Relaxed crystal structures

Sr2InSbO6 (P21/c), relaxed in r2SCAN:
{"group": "P2_1/n", "cell": {"a": 5.735, "b": 5.755, "c": 8.112, "beta": 90.1}, "sites": [["Sr", "4e", 0.9938, 0.0302, 0.25], ["In", "2c", 0.5, 0, 0.5], ["Sb", "2b", 0.5, 0, 0], ["O", "4e", 0.0703, 0.4837, 0.2605], ["O", "4e", 0.7034, 0.2748, 0.0379], ["O", "4e", 0.2259, 0.2057, 0.9639]]}

Zn2GaSbO6 (R3), relaxed in r2SCAN:
{"group": "R3", "cell": {"a": 5.153, "c": 13.606}, "sites": [["Zn", "3a", 0, 0, 0.282], ["Zn", "3a", 0, 0, 0.7807], ["Ga", "3a", 0, 0, 0.5026], ["Sb", "3a", 0, 0, 0.9992], ["O", "9b", 0.0441, 0.3502, 0.0723], ["O", "9b", 0.3155, 0.2896, 0.9055]]}

CaZnGe2O6 (R3), relaxed in r2SCAN:
{"group": "R3", "cell": {"a": 5.03, "c": 16.197}, "sites": [["Zn", "3a", 0, 0, 0.367], ["Ca", "3a", 0, 0, 0.568], ["Ge", "3a", 0, 0, 0.0824], ["Ge", "3a", 0, 0, 0.7576], ["O", "9b", 0.3286, 0.0213, 0.1443], ["O", "9b", 0.6726, 0.9598, 0.6827]]}

CdZnGe2O6 (R-3), relaxed in HSE06:
{"group": "R-3", "cell": {"a": 5.034, "c": 28.962}, "sites": [["Cd", "6c", 0, 0, 0.1839], ["Zn", "6c", 0, 0, 0.3159], ["Ge", "6c", 0, 0, 0.0755], ["Ge", "6c", 0, 0, 0.417], ["O", "18f", 0.6778, 0.9497, 0.1164], ["O", "18f", 0.3199, 0.0278, 0.3769]]}

CdZnGe2O6 (C2/c), relaxed in HSE06:
{"group": "C2/c", "cell": {"a": 10.021, "b": 9.285, "c": 5.346, "beta": 104.21}, "sites": [["Cd", "4e", 0, 0.282, 0.25], ["Zn", "4e", 0, 0.9048, 0.25], ["Ge", "8f", 0.2928, 0.0921, 0.2117], ["O", "8f", 0.1141, 0.0847, 0.1267], ["O", "8f", 0.3724, 0.2458, 0.3533], ["O", "8f", 0.3559, 0.051, 0.9349]]}

CdZnGe2O6 (P21/c), relaxed in r2SCAN:
{"group": "P2_1/c", "cell": {"a": 10.179, "b": 9.123, "c": 5.48, "beta": 107.85}, "sites": [["Zn", "4e", 0.2515, 0.6561, 0.2299], ["Cd", "4e", 0.2529, 0.0312, 0.2245], ["Ge", "4e", 0.0354, 0.3453, 0.2519], ["Ge", "4e", 0.5461, 0.8414, 0.2227], ["O", "4e", 0.8566, 0.3349, 0.1544], ["O", "4e", 0.1097, 0.5166, 0.3135], ["O", "4e", 0.1105, 0.2616, 0.5599], ["O", "4e", 0.3668, 0.8355, 0.115], ["O", "4e", 0.6252, 0.9994, 0.3674], ["O", "4e", 0.6104, 0.701, 0.4609]]}

CdZnGe2O6 (Pbca), relaxed in r2SCAN:
{"group": "Pbca", "cell": {"a": 19.366, "b": 9.137, "c": 5.485}, "sites": [["Zn", "8c", 0.3745, 0.6555, 0.8704], ["Cd", "8c", 0.3787, 0.4698, 0.3664], ["Ge", "8c", 0.2676, 0.3449, 0.0313], ["Ge", "8c", 0.4767, 0.341, 0.8082], ["O", "8c", 0.1781, 0.3342, 0.0409], ["O", "8c", 0.3053, 0.5158, 0.0438], ["O", "8c", 0.3047, 0.2345, 0.8008], ["O", "8c", 0.5662, 0.3344, 0.8119], ["O", "8c", 0.4376, 0.4995, 0.7085], ["O", "8c", 0.444, 0.2018, 0.6055]]}
